Relaxed crystal structures

Pt5Se4 (I4/m), relaxed in r2SCAN:
{"group": "I4/m", "cell": {"a": 9.755, "c": 3.914}, "sites": [["Pt", "2a", 0, 0, 0], ["Pt", "8h", 0.2285, 0.3424, 0], ["Se", "8h", -0.0063, 0.2522, 0]]}

Mo5Se4 (I4/m), no spin, relaxed in r2SCAN:
{"group": "I4/m", "cell": {"a": 9.374, "c": 3.894}, "sites": [["Mo", "2a", 0, 0, 0], ["Mo", "8h", 0.3275, 0.4025, 0], ["Se", "8h", 0.067, 0.2769, 0]]}
